Relaxed structures from a DFT study of the (31-42) twin boundary in WC-type WC

They can include metastable forms and reference structures, such as a clean host or a free molecule. Learned potentials proposed many of the starting structures, and made any amorphous part.

One form of the boundary (38 C and 38 W atoms), relaxed in r2SCAN:
76
Lattice="5.7872 0 0 2.779 5.7381 0 0 0 24.5886" pbc="T T T"
C 5.505 5.184 0.224
W 3.345 4.831 0.431
C 6.321 1.252 0.853
W 4.153 0.895 1.058
C 4.117 3.049 1.472
W 1.959 2.706 1.688
C 7.707 4.873 2.111
W 5.543 4.497 2.309
C 2.73 0.908 2.727
W 0.567 0.583 2.948
C 6.332 2.747 3.392
W 4.163 2.36 3.568
C 4.101 4.539 3.913
W 7.793 4.2 4.195
C 4.947 0.637 4.662
W 2.683 0.144 4.781
C 2.656 2.331 5.019
W 6.412 2.132 5.504
C 6.642 4.284 5.975
W 3.857 1.795 6.531
C 6.514 5.405 6.847
W 2.951 5.613 7.018
C 3.181 3.513 7.578
W 5.231 3.842 7.718
C 5.331 1.661 8.164
W 1.654 2.063 8.357
C 4.412 5.654 8.705
W 3.824 0.255 8.969
C 6.655 3.819 9.379
W 3.032 4.195 9.587
C 3.065 2.021 10.013
W 5.229 2.377 10.225
C 5.252 0.23 10.638
W 1.629 0.582 10.844
C 4.446 4.166 11.258
W 6.61 4.517 11.475
C 6.651 2.358 11.893
W 3.022 2.713 12.101
C 3.061 0.554 12.519
W 5.221 0.907 12.726
C 2.245 4.486 13.148
W 4.413 4.844 13.352
C 4.449 2.689 13.766
W 6.607 3.032 13.982
C 0.859 0.865 14.405
W 3.024 1.241 14.603
C 5.836 4.83 15.021
W 7.999 5.155 15.242
C 2.234 2.991 15.686
W 4.403 3.378 15.863
C 4.466 1.199 16.208
W 0.773 1.538 16.489
C 3.619 5.101 16.956
W 5.883 5.594 17.075
C 5.91 3.407 17.313
W 2.154 3.606 17.798
C 1.925 1.454 18.269
W 4.709 3.943 18.825
C 2.052 0.333 19.142
W 5.615 0.125 19.312
C 5.385 2.225 19.873
W 3.335 1.897 20.012
C 3.235 4.077 20.458
W 6.912 3.676 20.651
C 4.154 0.084 20.999
W 4.742 5.483 21.264
C 1.911 1.919 21.674
W 5.534 1.543 21.882
C 5.502 3.717 22.307
W 3.337 3.362 22.519
C 3.314 5.508 22.933
W 6.937 5.156 23.139
C 4.12 1.572 23.553
W 1.956 1.221 23.769
C 1.915 3.38 24.187
W 5.544 3.025 24.395

One form of the boundary (38 C and 38 W atoms), relaxed in r2SCAN:
76
Lattice="5.7872 0 0 2.779 5.7381 0 0 0 24.7031" pbc="T T T"
W 4.038 0.26 0.193
C 3.999 2.42 0.61
W 1.839 2.07 0.819
C 7.59 4.227 1.246
W 5.423 3.869 1.442
C 2.612 0.282 1.859
W 3.228 5.684 2.088
C 6.195 2.115 2.506
W 4.032 1.73 2.688
C 4.006 3.901 3.138
W 1.846 3.561 3.342
C 7.617 5.725 3.765
W 5.432 5.333 3.93
C 2.591 1.746 4.325
W 6.318 1.442 4.563
C 6.139 3.633 4.984
W 4.015 3.109 5.157
W 7.645 5.181 5.854
C 5.09 1.452 6.348
C 3.198 4.02 6.786
W 5.328 4.549 6.969
C 5.439 2.424 7.349
W 1.773 2.662 7.54
C 1.883 0.562 7.987
W 3.962 0.884 8.163
C 6.782 4.442 8.589
W 3.149 4.826 8.776
C 3.167 2.658 9.203
W 5.34 3.013 9.409
C 5.371 0.846 9.822
W 1.757 1.216 10.039
C 4.562 4.796 10.452
W 6.728 5.142 10.669
C 6.764 2.991 11.088
W 3.138 3.347 11.289
C 3.177 1.188 11.706
W 5.338 1.539 11.922
C 8.154 5.118 12.343
W 4.528 5.478 12.544
C 4.567 3.318 12.962
W 6.727 3.668 13.171
C 0.976 1.511 13.598
W 3.143 1.869 13.794
C 5.954 5.457 14.211
W 5.338 0.054 14.439
C 2.371 3.623 14.857
W 4.534 4.008 15.039
C 4.56 1.837 15.49
W 6.72 2.177 15.694
C 0.949 0.013 16.117
W 3.134 0.405 16.281
C 5.975 3.992 16.677
W 2.248 4.296 16.914
C 2.427 2.105 17.336
W 4.552 2.63 17.509
W 0.922 0.557 18.205
C 3.476 4.286 18.699
C 5.368 1.718 19.138
W 3.238 1.19 19.32
C 3.127 3.315 19.7
W 6.794 3.076 19.891
C 6.684 5.177 20.338
W 4.604 4.854 20.515
C 1.784 1.297 20.94
W 5.417 0.912 21.128
C 5.4 3.08 21.554
W 3.227 2.726 21.761
C 3.196 4.892 22.173
W 6.81 4.522 22.39
C 4.004 0.942 22.804
W 1.838 0.597 23.021
C 1.802 2.747 23.44
W 5.428 2.391 23.641
C 5.389 4.55 24.058
W 3.228 4.199 24.273
C 0.412 0.62 24.694

One form of the boundary (40 C and 40 W atoms), relaxed in r2SCAN:
80
Lattice="5.7872 0 0 2.779 5.7381 0 0 0 25.4498" pbc="T T T"
W 4.133 0.366 0.193
C 4.092 2.528 0.608
W 1.933 2.175 0.827
C 7.685 4.333 1.249
W 5.524 3.974 1.441
C 2.707 0.396 1.86
W 0.539 0.048 2.086
C 6.294 2.202 2.517
W 4.137 1.847 2.685
C 4.094 4.009 3.095
W 1.92 3.663 3.356
C 4.924 0.067 3.794
W 5.542 5.442 3.918
C 2.689 1.888 4.315
W 6.325 1.529 4.625
W 4.147 3.303 5.127
C 6.265 3.708 5.1
C 4.147 5.468 5.536
W 7.764 5.111 5.926
W 2.712 1.204 6.304
C 4.834 1.515 6.45
C 3.043 3.708 6.988
W 5.153 4.419 7.296
C 5.347 2.282 7.613
W 1.571 2.6 7.999
C 1.765 0.471 8.316
W 3.892 0.756 8.586
C 6.651 4.396 8.958
W 3.055 4.707 9.098
C 3.073 2.562 9.609
W 5.219 2.911 9.785
C 5.311 0.737 10.21
W 1.669 1.106 10.403
C 4.458 4.683 10.816
W 6.632 5.037 11.048
C 6.663 2.885 11.459
W 3.043 3.243 11.663
C 3.082 1.078 12.084
W 5.246 1.43 12.299
C 8.061 5.015 12.716
W 4.433 5.372 12.918
C 4.474 3.21 13.333
W 6.633 3.563 13.552
C 0.882 1.405 13.974
W 3.042 1.764 14.165
C 5.859 5.342 14.585
W 8.027 5.69 14.811
C 2.272 3.536 15.242
W 4.429 3.892 15.41
C 4.473 1.729 15.82
W 6.646 2.075 16.08
C 3.642 5.671 16.519
W 3.024 0.296 16.643
C 5.877 3.851 17.039
W 2.241 4.209 17.35
C 2.301 2.03 17.825
W 4.419 2.435 17.852
C 4.419 0.27 18.26
W 0.803 0.627 18.651
W 5.854 4.534 19.029
C 3.732 4.223 19.175
C 5.524 2.03 19.713
W 3.413 1.319 20.021
C 3.219 3.456 20.338
W 6.995 3.138 20.723
C 6.801 5.267 21.04
W 4.674 4.982 21.311
C 1.916 1.342 21.683
W 5.511 1.031 21.823
C 5.493 3.176 22.334
W 3.347 2.827 22.51
C 3.255 5.001 22.935
W 6.897 4.633 23.128
C 4.108 1.055 23.541
W 1.935 0.701 23.773
C 1.903 2.853 24.184
W 5.523 2.495 24.388
C 5.484 4.66 24.809
W 3.32 4.308 25.023
C 0.505 0.724 25.441

One form of the boundary (78 C and 78 W atoms), relaxed in r2SCAN:
156
Lattice="8.7955 -5.7381 0 2.779 5.7381 0 0 0 25.1143" pbc="T T T"
C 2.657 -0.398 0.231
C 8.438 -0.396 0.253
W 6.282 -0.755 0.463
W 3.274 4.991 0.457
C 9.254 -4.324 0.881
C 6.25 1.405 0.882
W 4.089 1.048 1.061
W 9.863 1.048 1.095
C 7.052 -2.54 1.512
C 4.052 3.213 1.475
W 4.896 -2.878 1.728
W 1.879 2.869 1.716
C 4.861 -0.727 2.15
C 10.64 -0.713 2.15
W 2.714 -1.075 2.301
W 8.463 -1.09 2.344
C 2.663 1.094 2.702
C 8.438 1.056 2.773
W 6.284 0.727 2.978
W 0.476 0.751 2.983
C 9.258 -2.843 3.441
C 6.276 2.888 3.424
W 4.125 2.522 3.519
W 7.08 -3.23 3.62
C 7.021 -1.057 3.941
C 4.04 4.724 3.904
W 4.949 -1.412 4.26
W 10.677 -1.39 4.258
C 7.811 -4.942 4.664
W 2.728 0.404 4.714
C 4.854 0.771 4.713
W 8.39 0.303 4.825
C 2.749 2.578 5.122
C 5.633 -3.262 5.161
W 6.378 2.174 5.531
W 9.319 -3.499 5.574
W 4.134 4.029 5.848
C 3.498 -1.382 6.02
C 9.247 -1.358 6.042
C 1.686 0.854 6.549
W 6.839 -3.996 6.727
W 3.829 1.543 6.816
C 4.078 -0.588 7.135
C 9.668 -0.41 7.067
W 6.124 -0.205 7.318
W 2.975 5.508 7.487
C 6.236 -2.295 7.842
C 3.194 3.363 7.811
W 8.321 -2.014 7.947
W 5.338 3.647 8.099
C 8.316 -4.138 8.434
C 5.355 1.502 8.41
W 1.7 1.882 8.589
W 7.508 1.934 8.611
C 7.496 -0.217 8.997
C 1.733 -0.271 9.087
W 3.904 0.083 9.249
W 9.655 0.116 9.239
C 9.718 -2.069 9.636
C 3.982 -2.081 9.704
W 6.125 -1.69 9.868
W 3.096 4.024 9.88
C 6.131 -3.854 10.288
C 3.123 1.857 10.291
W 8.298 -3.507 10.506
W 5.293 2.213 10.526
C 5.329 0.074 10.929
C 11.105 0.075 10.921
W 1.702 0.424 11.137
W 7.487 0.435 11.122
C 7.529 -1.726 11.537
C 4.521 4 11.561
W 3.905 -1.38 11.774
W 9.687 -1.379 11.754
C 9.73 -3.536 12.179
C 6.721 2.202 12.187
W 6.098 -3.177 12.379
W 3.095 2.556 12.392
C 3.136 0.396 12.81
C 8.917 0.398 12.788
W 8.301 -4.991 13.014
W 5.292 0.755 13.02
C 5.325 -1.405 13.439
C 2.32 4.324 13.438
W 7.486 -1.048 13.618
W 1.711 -1.048 13.652
C 7.522 -3.213 14.032
C 4.523 2.54 14.069
W 9.696 -2.869 14.273
W 6.679 2.878 14.286
C 0.935 0.713 14.707
C 6.713 0.727 14.707
W 3.111 1.09 14.901
W 8.86 1.075 14.859
C 3.136 -1.056 15.33
C 8.912 -1.094 15.259
W 11.098 -0.751 15.54
W 5.291 -0.727 15.535
C 5.298 -2.888 15.981
C 2.316 2.843 15.998
W 7.449 -2.522 16.077
W 4.494 3.23 16.177
C 7.535 -4.724 16.461
C 4.554 1.057 16.498
W 0.897 1.39 16.815
W 6.625 1.412 16.817
C 3.763 4.942 17.221
C 6.72 -0.771 17.27
W 8.847 -0.404 17.271
W 3.184 -0.303 17.383
C 8.825 -2.578 17.679
C 5.942 3.262 17.718
W 5.196 -2.174 18.088
W 2.255 3.499 18.131
W 7.44 -4.029 18.405
C 2.328 1.358 18.599
C 8.077 1.382 18.578
C 9.888 -0.854 19.106
W 4.736 3.996 19.284
W 7.746 -1.543 19.374
C 1.906 0.41 19.624
C 7.497 0.588 19.692
W 5.45 0.205 19.875
W 8.599 -5.508 20.044
C 8.38 -3.363 20.369
C 5.339 2.295 20.399
W 3.253 2.014 20.504
W 6.236 -3.647 20.656
C 6.219 -1.502 20.968
C 3.258 4.138 20.991
W 9.874 -1.882 21.146
W 4.067 -1.934 21.169
C 4.078 0.217 21.554
C 9.841 0.271 21.644
W 1.919 -0.116 21.796
W 7.67 -0.083 21.806
C 1.856 2.069 22.194
C 7.592 2.081 22.261
W 8.478 -4.024 22.437
W 5.45 1.69 22.426
C 8.452 -1.857 22.848
C 5.444 3.854 22.845
W 6.282 -2.213 23.084
W 3.276 3.507 23.063
C 0.469 -0.075 23.478
C 6.246 -0.074 23.486
W 4.088 -0.435 23.679
W 9.873 -0.424 23.695
C 7.054 -4 24.118
C 4.046 1.726 24.094
W 1.887 1.379 24.311
W 7.669 1.38 24.331
C 4.854 -2.202 24.744
C 1.845 3.536 24.736
W 8.479 -2.556 24.95
W 5.476 3.177 24.936

The cleaved cell (40 C and 40 W atoms), relaxed in r2SCAN:
80
Lattice="5.7872 0 0 2.779 5.7381 0 0 0 38.4498" pbc="T T F"
W 5.122 4.301 6.931
C 5.261 2.297 7.183
W 1.575 2.56 7.438
C 1.77 0.462 7.776
W 3.877 0.802 7.969
C 6.688 4.39 8.336
W 3.091 4.716 8.604
C 3.084 2.559 9.019
W 5.276 2.918 9.267
C 5.286 0.756 9.645
W 1.688 1.117 9.854
C 4.491 4.693 10.291
W 6.656 5.05 10.496
C 6.696 2.898 10.918
W 3.065 3.243 11.125
C 3.103 1.087 11.537
W 5.264 1.436 11.756
C 8.085 5.017 12.171
W 4.455 5.377 12.374
C 4.497 3.213 12.788
W 6.658 3.568 13.009
C 0.904 1.411 13.43
W 3.065 1.769 13.622
C 5.881 5.347 14.04
W 8.049 5.696 14.268
C 2.294 3.543 14.697
W 4.451 3.898 14.867
C 4.494 1.735 15.275
W 6.667 2.082 15.537
C 3.662 5.678 15.974
W 3.045 0.304 16.099
C 5.897 3.858 16.496
W 2.261 4.218 16.806
C 2.321 2.036 17.279
W 4.439 2.443 17.308
C 4.437 0.278 17.716
W 0.82 0.636 18.109
W 5.871 4.544 18.485
C 3.748 4.23 18.629
C 5.538 2.038 19.169
W 3.426 1.33 19.475
C 3.233 3.466 19.795
W 7.008 3.149 20.18
C 6.812 5.278 20.496
W 4.685 4.992 20.766
C 1.927 1.351 21.138
W 5.522 1.042 21.28
C 5.505 3.186 21.79
W 3.358 2.838 21.964
C 3.266 5.012 22.389
W 6.907 4.644 22.585
C 4.118 1.067 22.997
W 1.945 0.711 23.228
C 1.913 2.864 23.639
W 5.533 2.508 23.846
C 5.493 4.672 24.265
W 3.329 4.319 24.477
C 0.514 0.736 24.893
W 4.141 0.379 25.102
C 4.101 2.541 25.517
W 1.944 2.183 25.73
C 7.692 4.346 26.143
W 5.527 3.988 26.353
C 2.717 0.409 26.767
W 0.549 0.056 26.982
C 6.297 2.209 27.41
W 4.142 1.86 27.609
C 4.105 4.023 28.036
W 1.936 3.663 28.232
C 4.922 0.075 28.647
W 5.521 5.461 28.852
C 2.706 1.884 29.273
W 6.311 1.538 29.513
C 6.309 3.742 29.867
W 4.157 3.334 30.13
C 4.079 5.529 30.506
W 7.745 5.085 30.695
C 4.715 1.449 30.995
W 2.762 1.298 31.306
C 2.463 3.213 31.519

The cleaved cell (40 C and 40 W atoms), relaxed in r2SCAN:
80
Lattice="5.7872 0 0 2.779 5.7381 0 0 0 38.4498" pbc="T T F"
C 3.051 3.832 6.916
W 4.926 4.261 7.115
C 5.296 2.296 7.521
W 1.61 2.574 7.727
C 1.827 0.442 8.09
W 3.877 0.776 8.306
C 6.694 4.365 8.744
W 3.046 4.708 8.924
C 3.078 2.527 9.37
W 5.261 2.917 9.571
C 5.285 0.751 9.966
W 1.668 1.104 10.178
C 4.474 4.694 10.604
W 6.649 5.038 10.815
C 6.683 2.888 11.242
W 3.052 3.232 11.447
C 3.092 1.081 11.859
W 5.251 1.431 12.075
C 8.075 5.012 12.494
W 4.443 5.369 12.692
C 4.486 3.207 13.111
W 6.646 3.562 13.33
C 0.892 1.404 13.751
W 3.053 1.762 13.941
C 5.869 5.34 14.361
W 8.038 5.689 14.588
C 2.283 3.537 15.018
W 4.44 3.891 15.188
C 4.483 1.729 15.596
W 6.656 2.075 15.857
C 3.652 5.672 16.295
W 3.035 0.297 16.419
C 5.887 3.851 16.817
W 2.251 4.211 17.126
C 2.311 2.03 17.6
W 4.429 2.437 17.629
C 4.428 0.272 18.037
W 0.811 0.63 18.429
W 5.863 4.537 18.805
C 3.74 4.225 18.949
C 5.532 2.035 19.488
W 3.421 1.323 19.796
C 3.227 3.46 20.114
W 7.003 3.143 20.5
C 6.807 5.272 20.816
W 4.68 4.986 21.087
C 1.922 1.346 21.459
W 5.517 1.036 21.6
C 5.5 3.181 22.11
W 3.353 2.832 22.285
C 3.261 5.006 22.71
W 6.902 4.639 22.905
C 4.114 1.061 23.316
W 1.941 0.706 23.549
C 1.909 2.859 23.96
W 5.53 2.502 24.165
C 5.49 4.667 24.586
W 3.325 4.314 24.799
C 0.51 0.73 25.215
W 4.138 0.375 25.422
C 4.097 2.535 25.835
W 1.939 2.18 26.051
C 7.687 4.342 26.467
W 5.524 3.98 26.67
C 2.711 0.404 27.089
W 0.548 0.051 27.307
C 6.293 2.208 27.727
W 4.138 1.859 27.926
C 4.1 4.003 28.352
W 1.934 3.652 28.56
C 4.908 0.072 28.989
W 5.509 5.457 29.164
C 2.712 1.896 29.629
W 6.313 1.556 29.841
C 6.316 3.731 30.217
W 4.15 3.341 30.436
C 4.07 5.477 30.86
W 7.689 5.166 30.979
C 4.76 1.497 31.316
W 2.8 1.099 31.534
